Relaxed structures: P63mc MoN(11-20) on P63/mmc Ru(10-11)

1 cell of MoN(11-20) on 4 of Ru(10-11), with [0001] along [1-210]; the film is strained by −2.0% and −4.2% in the plane and +3.9% along its normal. The learned potential PET-MAD placed the film on the substrate, for up to three pairs of terminations. DFT then relaxed up to 6 Å on each side of the interface, with the rest of the substrate held and the rest of the film rigid, and the same atoms of each slab alone.

The strained slab of P63mc MoN(11-20) alone (40 Mo and 40 N atoms), relaxed in r2SCAN+rVV10:
80
Lattice="-5.3983 0 0 0 -9.7305 0 0 0 26.88" pbc="T T F"
N -4.749 -9.393 6.801
N -2.05 -6.335 6.8
N -4.851 -4.528 6.8
N -2.152 -1.47 6.8
Mo -3.449 -7.893 7.027
Mo -0.75 -7.835 7.026
Mo -3.453 -2.967 7.026
Mo -0.753 -3.032 7.027
Mo -3.452 -5.433 7.922
Mo -0.753 -0.565 7.922
N -2.051 -8.708 8.313
N -4.75 -7.02 8.313
Mo -0.752 -5.431 8.335
N -2.155 -3.844 8.312
N -4.854 -2.153 8.312
Mo -3.452 -0.567 8.335
N -4.936 -9.512 9.689
Mo -3.453 -7.968 9.734
Mo -0.754 -7.76 9.735
N -2.236 -6.217 9.689
N -4.664 -4.646 9.688
Mo -0.751 -3.104 9.73
Mo -3.45 -2.893 9.732
N -1.965 -1.351 9.689
Mo -0.751 -5.43 11.005
Mo -3.451 -0.568 11.005
N -2.098 -8.623 11.21
N -4.796 -7.105 11.209
N -2.109 -3.756 11.208
N -4.811 -2.241 11.209
Mo -3.45 -5.432 11.345
Mo -0.752 -0.566 11.348
N -4.628 -9.516 12.681
Mo -0.722 -8 12.684
Mo -3.422 -7.726 12.682
N -1.927 -6.211 12.683
N -4.963 -4.648 12.686
Mo -3.487 -3.13 12.681
Mo -0.791 -2.869 12.686
N -2.268 -1.349 12.685
Mo -3.443 -5.435 14
Mo -0.743 -0.564 14.004
N -2.104 -8.632 14.175
N -4.806 -7.096 14.178
N -2.106 -3.767 14.169
N -4.802 -2.23 14.166
Mo -0.745 -5.43 14.344
Mo -3.442 -0.568 14.34
N -4.938 -9.516 15.636
N -2.24 -6.213 15.634
N -4.655 -4.65 15.636
N -1.954 -1.348 15.634
Mo -3.465 -7.973 15.68
Mo -0.768 -7.758 15.685
Mo -0.733 -3.11 15.677
Mo -3.433 -2.885 15.674
Mo -0.749 -5.432 16.985
Mo -3.448 -0.57 16.984
N -2.094 -8.633 17.176
N -4.793 -7.102 17.175
Mo -3.449 -5.44 17.183
N -2.111 -3.767 17.171
N -4.807 -2.238 17.174
Mo -0.748 -0.568 17.182
N -4.738 -9.502 18.548
N -4.856 -4.636 18.548
N -2.155 -1.371 18.547
N -2.038 -6.233 18.552
Mo -0.743 -7.892 18.727
Mo -3.446 -7.84 18.726
Mo -3.453 -3.026 18.731
Mo -0.752 -2.978 18.726
Mo -3.448 -5.437 19.822
Mo -0.755 -0.565 19.82
Mo -0.749 -5.431 19.908
Mo -3.452 -0.577 19.906
N -2.108 -8.776 20.087
N -4.8 -6.955 20.093
N -2.1 -3.911 20.088
N -4.804 -2.091 20.093

The interface (40 Mo, 40 N and 48 Ru atoms), relaxed in r2SCAN+rVV10:
128
Lattice="-5.3983 0 0 0 -9.7305 0 0 0 40.32" pbc="T T F"
Ru -2.7 -5.038 7.355
Ru -0.001 -5.038 7.355
Ru -4.05 -0.173 7.355
Ru -1.351 -0.173 7.355
Ru -4.049 -7.259 7.639
Ru -1.35 -7.259 7.639
Ru -2.699 -2.393 7.639
Ru 0 -2.393 7.639
Ru -2.701 -8.813 9.311
Ru -0.002 -8.813 9.311
Ru -4.051 -3.947 9.311
Ru -1.352 -3.947 9.311
Ru -2.7 -6.187 9.615
Ru 0 -6.187 9.615
Ru -4.049 -1.321 9.615
Ru -1.35 -1.321 9.615
Ru -4.049 -7.674 11.364
Ru -1.35 -7.674 11.364
Ru -2.7 -2.808 11.364
Ru -0.001 -2.808 11.364
Ru -4.049 -5.054 11.701
Ru -1.35 -5.054 11.701
Ru -2.7 -0.189 11.701
Ru 0 -0.189 11.701
Ru -2.709 -6.548 13.393
Ru -0.001 -6.541 13.402
Ru -4.05 -1.675 13.402
Ru -1.341 -1.682 13.392
Ru -4.067 -8.782 13.739
Ru -1.354 -8.774 13.75
Ru -5.381 -3.918 13.739
Ru -2.696 -3.908 13.751
Ru -1.331 -5.414 15.391
Ru -2.719 -0.55 15.391
Ru -4.047 -5.392 15.469
Ru -0.003 -0.528 15.47
Ru -2.709 -7.621 15.795
Ru -0.002 -7.619 15.836
Ru -4.048 -2.754 15.836
Ru -1.342 -2.757 15.794
Ru -3.996 -9.152 17.431
Ru -1.402 -9.197 17.405
Ru -2.649 -4.336 17.407
Ru -0.053 -4.286 17.432
Ru -1.451 -6.567 17.804
Ru -2.597 -1.701 17.801
Ru -4.194 -6.551 18.103
Ru -5.251 -1.684 18.111
Mo -0.527 -8.572 19.493
Mo -3.523 -3.695 19.491
Mo -3.283 -8.594 19.82
N -1.834 -7.013 19.781
N -4.731 -5.42 19.805
Mo -0.764 -3.732 19.821
N -2.211 -2.145 19.779
N -4.708 -0.556 19.807
Mo -3.356 -6.354 21.021
Mo -0.69 -1.489 21.019
N -1.86 -9.426 21.14
N -2.186 -4.56 21.141
N -4.801 -7.854 21.203
N -4.644 -2.99 21.205
Mo -0.669 -6.111 21.307
Mo -3.376 -1.246 21.308
Mo -3.373 -8.646 22.494
Mo -0.672 -3.782 22.495
N -2.079 -6.977 22.672
N -4.646 -5.437 22.661
N -1.966 -2.113 22.67
N -4.799 -0.571 22.66
Mo -0.673 -8.612 22.807
Mo -3.371 -3.748 22.805
N -2.154 -9.401 24.132
N -4.573 -7.843 24.127
Mo -0.658 -6.307 24.078
N -1.887 -4.538 24.131
N -4.867 -2.98 24.128
Mo -3.388 -1.441 24.076
Mo -3.359 -6.059 24.208
Mo -0.69 -1.194 24.206
Mo -0.667 -8.613 25.436
Mo -3.366 -3.754 25.432
N -2.028 -6.95 25.608
N -4.729 -5.414 25.611
N -2.03 -2.085 25.601
N -4.726 -0.548 25.599
Mo -3.366 -8.617 25.773
Mo -0.669 -3.748 25.777
N -1.851 -9.395 27.093
N -4.887 -7.831 27.096
Mo -3.411 -6.313 27.091
Mo -0.715 -6.052 27.096
N -2.192 -4.532 27.095
N -4.551 -2.969 27.091
Mo -0.646 -1.453 27.094
Mo -3.346 -1.179 27.092
Mo -3.372 -8.616 28.431
Mo -0.673 -3.749 28.433
N -2.026 -6.951 28.572
N -4.724 -5.415 28.572
N -2.026 -2.085 28.572
N -4.728 -0.55 28.573
Mo -0.675 -8.615 28.759
Mo -3.373 -3.75 28.757
Mo -0.665 -6.285 30.04
Mo -3.365 -6.081 30.039
Mo -3.383 -1.421 30.039
Mo -0.684 -1.218 30.043
N -2.168 -9.389 30.09
N -4.582 -7.844 30.089
N -1.881 -4.524 30.088
N -4.867 -2.98 30.09
Mo -0.674 -8.615 31.43
Mo -3.373 -3.752 31.43
N -2.076 -7.006 31.479
N -4.775 -5.364 31.479
N -1.972 -2.143 31.481
N -4.673 -0.498 31.478
Mo -3.374 -8.619 31.858
Mo -0.673 -3.752 31.86
Mo -3.409 -6.16 32.777
Mo -0.711 -6.211 32.776
Mo -3.337 -1.343 32.775
Mo -0.639 -1.293 32.775
N -1.957 -9.514 32.987
N -4.79 -7.716 32.991
N -2.096 -4.651 32.989
N -4.656 -2.852 32.986

The strained slab of P63mc MoN(11-20) alone (40 Mo and 40 N atoms), relaxed in r2SCAN+rVV10:
80
Lattice="-5.3983 0 0 0 -9.7305 0 0 0 26.88" pbc="T T F"
N -2.105 -7.1 6.812
N -4.832 -5.457 6.813
Mo -3.438 -4.107 6.907
N -2.127 -2.324 6.925
N -4.801 -0.506 6.915
Mo -0.744 -8.42 6.951
Mo -0.74 -3.773 7.046
Mo -3.45 -8.8 7.061
Mo -0.686 -1.514 8.122
Mo -3.404 -6.232 8.163
Mo -3.388 -1.32 8.232
N -1.866 -9.504 8.274
Mo -0.7 -6.29 8.304
N -4.564 -3.057 8.279
N -4.712 -7.893 8.378
N -2.055 -4.648 8.376
Mo -0.648 -3.734 9.626
Mo -3.363 -8.841 9.659
N -4.793 -0.669 9.73
N -2.107 -7.075 9.75
N -4.736 -5.468 9.756
N -2.004 -2.157 9.754
Mo -0.687 -8.684 9.91
Mo -3.366 -3.835 9.931
N -4.557 -7.929 11.232
Mo -0.663 -6.401 11.2
N -1.856 -4.605 11.231
Mo -3.377 -1.466 11.187
N -2.137 -9.476 11.278
Mo -3.358 -6.128 11.259
N -4.833 -3.034 11.273
Mo -0.677 -1.31 11.295
Mo -0.662 -8.692 12.544
Mo -3.361 -3.833 12.54
N -2.023 -7.029 12.716
N -4.724 -5.493 12.719
N -2.024 -2.164 12.71
N -4.721 -0.627 12.707
Mo -3.361 -8.696 12.881
Mo -0.664 -3.827 12.885
N -1.845 -9.474 14.201
N -4.882 -7.911 14.204
Mo -3.406 -6.392 14.199
Mo -0.71 -6.131 14.204
N -2.187 -4.612 14.203
N -4.546 -3.048 14.2
Mo -0.641 -1.532 14.202
Mo -3.341 -1.258 14.2
Mo -3.367 -8.695 15.539
Mo -0.668 -3.828 15.541
N -2.021 -7.03 15.68
N -4.719 -5.494 15.68
N -2.021 -2.164 15.68
N -4.723 -0.629 15.681
Mo -0.67 -8.694 15.867
Mo -3.368 -3.829 15.865
Mo -0.66 -6.364 17.148
Mo -3.36 -6.16 17.147
Mo -3.378 -1.5 17.147
N -2.163 -9.468 17.198
N -4.577 -7.923 17.197
N -1.876 -4.603 17.196
N -4.862 -3.059 17.198
Mo -0.679 -1.298 17.151
Mo -0.669 -8.694 18.538
Mo -3.368 -3.831 18.538
N -2.071 -7.085 18.587
N -4.77 -5.444 18.587
N -1.967 -2.222 18.589
N -4.667 -0.577 18.586
Mo -3.369 -8.698 18.966
Mo -0.668 -3.832 18.968
Mo -0.706 -6.29 19.884
Mo -3.403 -6.24 19.885
Mo -3.332 -1.422 19.883
Mo -0.633 -1.372 19.883
N -1.951 -9.593 20.096
N -4.785 -7.795 20.099
N -2.091 -4.73 20.097
N -4.651 -2.931 20.093

The interface (40 Mo, 40 N and 48 Ru atoms), relaxed in r2SCAN+rVV10:
128
Lattice="-5.3983 0 0 0 -9.7305 0 0 0 40.32" pbc="T T F"
Ru -2.7 -5.038 6.847
Ru -0.001 -5.038 6.847
Ru -4.05 -0.173 6.847
Ru -1.351 -0.173 6.847
Ru -4.049 -7.259 7.131
Ru -1.35 -7.259 7.131
Ru -2.699 -2.393 7.131
Ru 0 -2.393 7.131
Ru -2.701 -8.813 8.803
Ru -0.002 -8.813 8.803
Ru -4.051 -3.947 8.803
Ru -1.352 -3.947 8.803
Ru -2.7 -6.187 9.107
Ru 0 -6.187 9.107
Ru -4.049 -1.321 9.107
Ru -1.35 -1.321 9.107
Ru -4.049 -7.674 10.856
Ru -1.35 -7.674 10.856
Ru -2.7 -2.808 10.856
Ru -0.001 -2.808 10.856
Ru -4.049 -5.054 11.193
Ru -1.35 -5.054 11.193
Ru -2.7 -0.189 11.193
Ru 0 -0.189 11.193
Ru -2.702 -6.529 12.877
Ru 0 -6.52 12.89
Ru -4.054 -1.689 12.88
Ru -1.35 -1.7 12.882
Ru -4.055 -8.762 13.23
Ru -1.348 -8.761 13.221
Ru -5.395 -3.921 13.253
Ru -2.714 -3.932 13.26
Ru -2.685 -0.593 14.862
Ru -0.019 -0.588 14.895
Ru -4.043 -5.364 15.022
Ru -1.359 -5.351 14.987
Ru -2.691 -7.598 15.239
Ru -5.396 -7.558 15.297
Ru -4.062 -2.788 15.344
Ru -1.349 -2.783 15.334
Ru -4.024 -9.167 16.752
Ru -1.384 -9.169 16.763
Ru -2.711 -4.343 17.034
Ru -0.001 -4.349 17.029
Ru -2.684 -1.69 17.346
Ru -1.377 -6.531 17.43
Ru -0.047 -1.689 17.387
Ru -4.041 -6.562 17.57
Mo -5.307 -9.161 18.848
N -4.078 -1.261 18.89
Mo -2.65 -9.371 19.034
N -1.274 -7.679 19.048
Mo -5.135 -6.522 19.775
Mo -2.522 -1.95 20.121
N -4.051 -8.364 20.338
Mo -2.514 -6.835 20.404
N -1.239 -5.25 20.426
N -3.79 -3.567 20.389
Mo -5.235 -2.129 20.401
N -1.153 -0.378 20.358
Mo -5.296 -4.353 21.515
Mo -2.579 -9.199 21.642
N -4.041 -6.034 21.702
N -3.868 -1.173 21.744
N -1.212 -7.633 21.841
N -1.301 -2.736 21.763
Mo -5.283 -9.283 21.901
Mo -2.603 -4.429 21.905
Mo -2.595 -6.732 23.158
N -1.09 -5.193 23.24
N -4.084 -3.638 23.238
Mo -5.301 -1.865 23.184
N -1.385 -0.333 23.243
N -3.812 -8.498 23.253
Mo -5.282 -6.971 23.307
Mo -2.615 -2.108 23.29
Mo -5.293 -9.281 24.542
Mo -2.592 -4.418 24.533
N -1.248 -7.608 24.712
N -3.95 -6.072 24.716
N -1.25 -2.743 24.706
N -3.946 -1.206 24.704
Mo -2.586 -9.275 24.878
Mo -5.287 -4.406 24.881
N -4.107 -8.49 26.201
Mo -2.631 -6.971 26.196
Mo -5.333 -6.71 26.201
N -1.412 -5.191 26.2
N -3.771 -3.627 26.196
Mo -5.264 -2.111 26.199
Mo -2.566 -1.838 26.197
N -1.07 -0.323 26.197
Mo -2.586 -9.277 27.515
Mo -5.285 -4.406 27.518
N -1.25 -7.608 27.684
N -3.946 -6.072 27.681
N -1.248 -2.743 27.69
N -3.95 -1.207 27.693
Mo -5.287 -9.272 27.859
Mo -2.586 -4.41 27.855
N -3.799 -8.485 29.151
Mo -5.268 -6.928 29.169
Mo -2.588 -6.7 29.166
N -1.081 -5.174 29.179
N -4.1 -3.645 29.18
Mo -2.6 -2.114 29.167
Mo -5.317 -1.895 29.177
N -1.382 -0.334 29.15
Mo -5.291 -9.27 30.523
Mo -2.592 -4.412 30.497
N -1.275 -7.639 30.597
N -3.916 -1.181 30.604
Mo -2.59 -9.281 30.699
N -3.957 -6.035 30.677
N -1.234 -2.782 30.677
Mo -5.292 -4.401 30.972
N -3.993 -8.475 32.044
Mo -5.37 -6.865 32.002
N -1.337 -5.277 32.001
N -3.844 -3.543 32.006
Mo -5.212 -1.963 32.005
Mo -2.548 -6.927 32.061
Mo -2.633 -1.892 32.066
N -1.178 -0.343 32.052
Mo -2.598 -9.288 33.308
Mo -5.295 -9.244 33.395
N -1.244 -7.719 33.489
N -3.961 -1.097 33.485

The strained slab of P63mc MoN(11-20) alone (40 Mo and 40 N atoms), relaxed in r2SCAN+rVV10:
80
Lattice="-5.3983 0 0 0 -9.7305 0 0 0 28" pbc="T T F"
Mo -0.048 -8.992 6.714
N -1.441 -7.666 6.656
Mo -2.793 -9.377 6.807
N -4.133 -1.116 6.757
Mo -2.714 -1.857 8.003
N -4.061 -8.475 8.144
Mo -0.061 -6.884 8.11
N -1.192 -0.377 8.078
Mo -2.671 -6.933 8.173
N -3.923 -3.58 8.204
Mo -5.374 -2.116 8.201
N -1.378 -5.295 8.258
Mo -5.398 -4.367 9.301
Mo -2.653 -9.335 9.4
N -4.08 -6.062 9.533
N -1.342 -7.661 9.61
N -1.398 -2.758 9.551
N -3.979 -1.203 9.611
Mo -5.374 -9.307 9.677
Mo -2.696 -4.444 9.707
N -3.883 -8.521 11.031
Mo -2.691 -6.736 11.018
N -1.184 -5.214 11.039
N -4.188 -3.674 11.044
Mo 0 -1.92 10.979
N -1.469 -0.374 11.042
Mo -5.371 -7.001 11.056
Mo -2.704 -2.143 11.085
Mo -5.379 -9.308 12.319
Mo -2.686 -4.458 12.335
N -1.343 -7.647 12.513
N -4.044 -6.111 12.516
N -1.344 -2.781 12.507
N -4.041 -1.245 12.504
Mo -2.68 -9.313 12.678
Mo -5.382 -4.445 12.682
N -4.202 -8.528 14.001
Mo -2.725 -7.01 13.996
Mo -0.03 -6.749 14.002
N -1.507 -5.229 14
N -3.866 -3.665 13.997
Mo -5.359 -2.149 13.999
Mo -2.661 -1.876 13.997
N -1.165 -0.361 13.998
Mo -2.681 -9.315 15.315
Mo -5.38 -4.444 15.319
N -1.344 -7.647 15.484
N -4.041 -6.11 15.482
N -1.343 -2.781 15.491
N -4.044 -1.246 15.494
Mo -5.382 -9.31 15.659
Mo -2.68 -4.448 15.656
N -3.894 -8.523 16.952
Mo -5.362 -6.967 16.97
Mo -2.683 -6.738 16.967
N -1.176 -5.213 16.98
N -4.195 -3.683 16.981
Mo -2.695 -2.152 16.968
Mo -0.014 -1.933 16.978
N -1.476 -0.373 16.951
Mo -5.386 -9.308 18.324
Mo -2.687 -4.45 18.297
N -1.37 -7.678 18.398
N -4.011 -1.219 18.405
Mo -2.685 -9.319 18.5
N -4.052 -6.074 18.477
N -1.329 -2.821 18.478
Mo -5.387 -4.44 18.773
N -4.087 -8.514 19.845
Mo -0.066 -6.904 19.802
N -1.432 -5.316 19.801
N -3.939 -3.581 19.806
Mo -5.307 -2.001 19.805
Mo -2.643 -6.965 19.862
Mo -2.728 -1.931 19.866
N -1.273 -0.382 19.852
Mo -2.693 -9.327 21.109
Mo -5.39 -9.283 21.196
N -1.339 -7.758 21.289
N -4.056 -1.135 21.286
